Relaxed point defects in Lu3Cu3AlSi2 (Cmc21)

Each is one defect in a periodic cell, named by the atoms that it adds and removes. Nearby atoms may have rearranged, and its site needn't be the most stable one. Unless it was free, the lattice is the bulk crystal's, which may come from another functional.

One Lu vacancy (Al6Cu18Lu17Si12), relaxed in r2SCAN:
53
Lattice="-6.2553 3.5945 7.0332 -6.2553 -3.5945 -7.0332 0 -14.3779 -7.0332" pbc="T T T"
Al -6.221 -15.465 -12.398
Lu -8.431 -14.553 -10.531
Cu -8.365 -11.976 -9.2
Al -6.243 -13.23 -9.105
Cu -4.13 -11.951 -8.809
Cu -6.238 -8.494 -8.499
Lu -8.414 -14.25 -7.112
Lu -4.176 -14.193 -7.051
Lu -10.23 -10.89 -7.114
Lu -6.277 -10.913 -7.086
Lu -12.444 -14.252 -7.008
Lu -2.225 -10.734 -6.963
Al -6.358 -8.309 -5.664
Si -8.311 -4.819 -5.637
Si -10.414 -8.453 -5.523
Cu -6.221 -5.895 -5.357
Si -4.113 -4.762 -5.427
Si -8.307 -12.023 -5.29
Si -4.228 -11.969 -5.25
Cu -10.392 -13.186 -5.17
Cu -6.256 -13.164 -5.194
Cu -2.096 -13.214 -5.173
Cu -8.356 -9.626 -5.198
Si -2.064 -8.416 -5.038
Cu -4.217 -9.579 -4.872
Lu -8.418 -7.126 -3.699
Lu -4.296 -7.081 -3.556
Lu -12.319 -7.026 -3.557
Lu -10.237 -10.884 -3.468
Lu -10.402 -3.655 -3.522
Lu -6.208 -3.593 -3.505
Lu -6.369 -10.868 -3.437
Lu -2.154 -3.505 -3.363
Si -4.23 -9.587 -2.02
Si -2.062 -5.984 -1.988
Si -8.311 -9.515 -1.813
Si -10.392 -5.977 -1.771
Si -8.327 -2.434 -1.824
Al -6.267 -6.016 -1.738
Cu -8.348 -4.805 -1.671
Si -4.201 -2.385 -1.564
Cu -6.258 -8.386 -1.506
Cu -10.434 -1.244 -1.495
Cu -6.28 -1.248 -1.425
Cu -4.101 -4.766 -1.304
Al -0.098 -2.526 -1.282
Cu -2.13 -1.18 -1.273
Lu -10.198 -3.666 0.088
Lu -6.39 -3.704 0.084
Cu -4.108 -2.435 1.324
Al -6.29 -1.164 1.532
Cu -8.354 -2.38 2.144
Cu -6.227 -5.935 2.228

One Cu vacancy (Al6Cu17Lu18Si12), relaxed in r2SCAN:
53
Lattice="-6.2553 3.5945 7.0332 -6.2553 -3.5945 -7.0332 0 -14.3779 -7.0332" pbc="T T T"
Al -6.232 -15.519 -12.445
Al -6.226 -13.246 -9.027
Cu -8.353 -11.985 -8.637
Cu -4.143 -11.976 -8.63
Cu -6.268 -8.431 -8.367
Lu -8.447 -14.377 -7.068
Lu -4.068 -14.347 -7.046
Lu -6.256 -10.912 -7.037
Lu -2.156 -10.764 -7.03
Lu -10.309 -10.74 -7.028
Lu -6.257 -3.66 -7.007
Al -6.252 -8.337 -5.538
Si -8.297 -12.069 -5.381
Si -4.192 -12.004 -5.356
Si -10.501 -8.35 -5.391
Si -2.075 -8.399 -5.374
Si -4.206 -4.83 -5.359
Si -8.318 -4.806 -5.344
Cu -4.183 -9.599 -5.157
Cu -10.403 -13.191 -5.056
Cu -2.094 -13.182 -5.037
Cu -6.239 -13.151 -4.911
Cu -6.279 -5.985 -4.921
Lu -10.188 -10.699 -3.604
Lu -2.183 -10.777 -3.534
Lu -6.313 -10.693 -3.517
Lu -8.452 -7.283 -3.54
Lu -4.09 -7.232 -3.53
Lu -2.156 -3.65 -3.535
Lu -10.366 -3.64 -3.531
Lu -6.245 -3.549 -3.507
Al -6.263 -6.05 -1.956
Si -4.208 -9.57 -1.851
Si -8.318 -2.375 -1.914
Si -4.194 -2.337 -1.925
Si -8.29 -9.553 -1.786
Si -10.46 -5.979 -1.843
Si -2.059 -5.973 -1.824
Cu -10.425 -1.188 -1.652
Cu -8.366 -4.799 -1.641
Cu -4.158 -4.777 -1.608
Cu -2.097 -1.177 -1.627
Cu -6.232 -8.417 -1.397
Cu -6.254 -1.236 -1.407
Lu -6.286 -3.656 -0.022
Lu -10.317 -3.545 -0.043
Lu -2.204 -3.532 -0.03
Al -6.259 -1.147 1.536
Cu -8.36 -2.408 1.878
Cu -4.158 -2.384 1.899
Cu -6.259 -5.945 2.112
Lu -6.267 -3.505 3.521
Al -6.264 1.148 5.086

One Al vacancy (Al5Cu18Lu18Si12), relaxed in r2SCAN:
53
Lattice="-6.2553 3.5945 7.0332 -6.2553 -3.5945 -7.0332 0 -14.3779 -7.0332" pbc="T T T"
Al -6.255 -13.213 -8.98
Cu -8.376 -11.962 -8.548
Cu -4.135 -11.962 -8.548
Cu -6.255 -8.423 -8.432
Lu -8.421 -14.369 -7.038
Lu -4.09 -14.369 -7.038
Lu -6.255 -10.829 -7.03
Si -8.338 -11.979 -5.422
Si -4.173 -11.979 -5.422
Si -10.445 -8.427 -5.415
Si -2.066 -8.427 -5.415
Al -6.255 -8.336 -5.42
Si -8.283 -4.813 -5.386
Si -4.228 -4.813 -5.386
Cu -8.371 -9.604 -5.198
Cu -4.139 -9.604 -5.198
Cu -10.358 -13.215 -5.101
Cu -2.152 -13.215 -5.101
Cu -6.255 -13.153 -4.955
Cu -6.255 -5.945 -4.847
Lu -10.347 -10.803 -3.505
Lu -6.255 -10.763 -3.537
Lu -2.163 -10.803 -3.505
Lu -8.458 -7.225 -3.526
Lu -4.052 -7.225 -3.526
Lu -10.363 -3.63 -3.524
Lu -2.147 -3.63 -3.524
Lu -6.255 -3.451 -3.515
Al -6.255 -5.985 -2.014
Si -8.328 -2.379 -1.864
Si -4.183 -2.379 -1.864
Si -8.318 -9.58 -1.832
Si -4.193 -9.58 -1.832
Cu -6.255 -8.415 -1.799
Si -10.443 -5.978 -1.831
Si -2.068 -5.978 -1.831
Cu -8.369 -4.785 -1.569
Cu -4.141 -4.785 -1.569
Cu -10.419 -1.189 -1.575
Cu -2.092 -1.189 -1.575
Cu -6.255 -1.236 -1.41
Lu -6.255 -10.742 0.011
Lu -8.28 -7.219 -0.003
Lu -4.23 -7.219 -0.003
Lu -6.255 -3.674 -0.001
Lu -10.367 -3.564 -0.013
Lu -2.144 -3.564 -0.013
Al -6.255 -1.166 1.562
Cu -8.357 -2.409 1.92
Cu -4.153 -2.409 1.92
Cu -6.255 -5.914 2.21
Lu -6.255 -3.52 3.538
Al -6.255 1.161 5.113

One Si vacancy (Al6Cu18Lu18Si11), relaxed in r2SCAN:
53
Lattice="-6.2553 3.5945 7.0332 -6.2553 -3.5945 -7.0332 0 -14.3779 -7.0332" pbc="T T T"
Al -6.245 -15.529 -12.53
Al -6.252 -13.219 -9.015
Cu -4.151 -11.974 -8.696
Cu -8.37 -11.963 -8.595
Cu -6.261 -8.424 -8.423
Lu -8.407 -14.351 -7.059
Lu -4.086 -14.335 -7.052
Lu -2.177 -10.764 -7.054
Lu -6.234 -10.862 -7.033
Lu -10.358 -10.698 -7.033
Lu -6.269 -3.667 -7.034
Al -6.257 -8.324 -5.478
Si -8.328 -12.004 -5.408
Si -4.194 -11.997 -5.35
Si -2.055 -8.393 -5.402
Si -8.303 -4.82 -5.38
Si -4.198 -4.81 -5.395
Cu -10.405 -13.195 -5.177
Cu -2.106 -13.183 -5.098
Cu -8.295 -9.628 -5.12
Cu -4.149 -9.597 -5.103
Cu -6.251 -13.144 -4.919
Cu -6.246 -5.949 -4.894
Lu -2.151 -3.614 -3.551
Lu -10.339 -10.836 -3.53
Lu -2.181 -10.817 -3.514
Lu -6.245 -10.723 -3.503
Lu -8.426 -7.218 -3.535
Lu -4.082 -7.23 -3.538
Lu -0.041 -7.099 -3.498
Lu -10.345 -3.611 -3.519
Lu -6.264 -3.505 -3.518
Al -6.259 -6.037 -1.958
Si -8.315 -9.569 -1.879
Si -10.453 -5.975 -1.88
Si -4.198 -9.562 -1.841
Si -2.071 -5.961 -1.83
Cu -4.155 -4.784 -1.754
Si -8.312 -2.383 -1.844
Si -4.194 -2.388 -1.834
Cu -8.354 -4.781 -1.581
Cu -2.109 -1.198 -1.59
Cu -10.408 -1.19 -1.547
Cu -6.254 -8.426 -1.386
Cu -6.253 -1.243 -1.384
Lu -6.206 -3.693 0.023
Lu -10.352 -3.578 -0.023
Lu -2.194 -3.585 -0.004
Al -6.263 -1.166 1.54
Cu -8.367 -2.402 1.858
Cu -4.157 -2.342 1.93
Cu -6.31 -5.99 2.19
Al -6.259 1.153 5.101
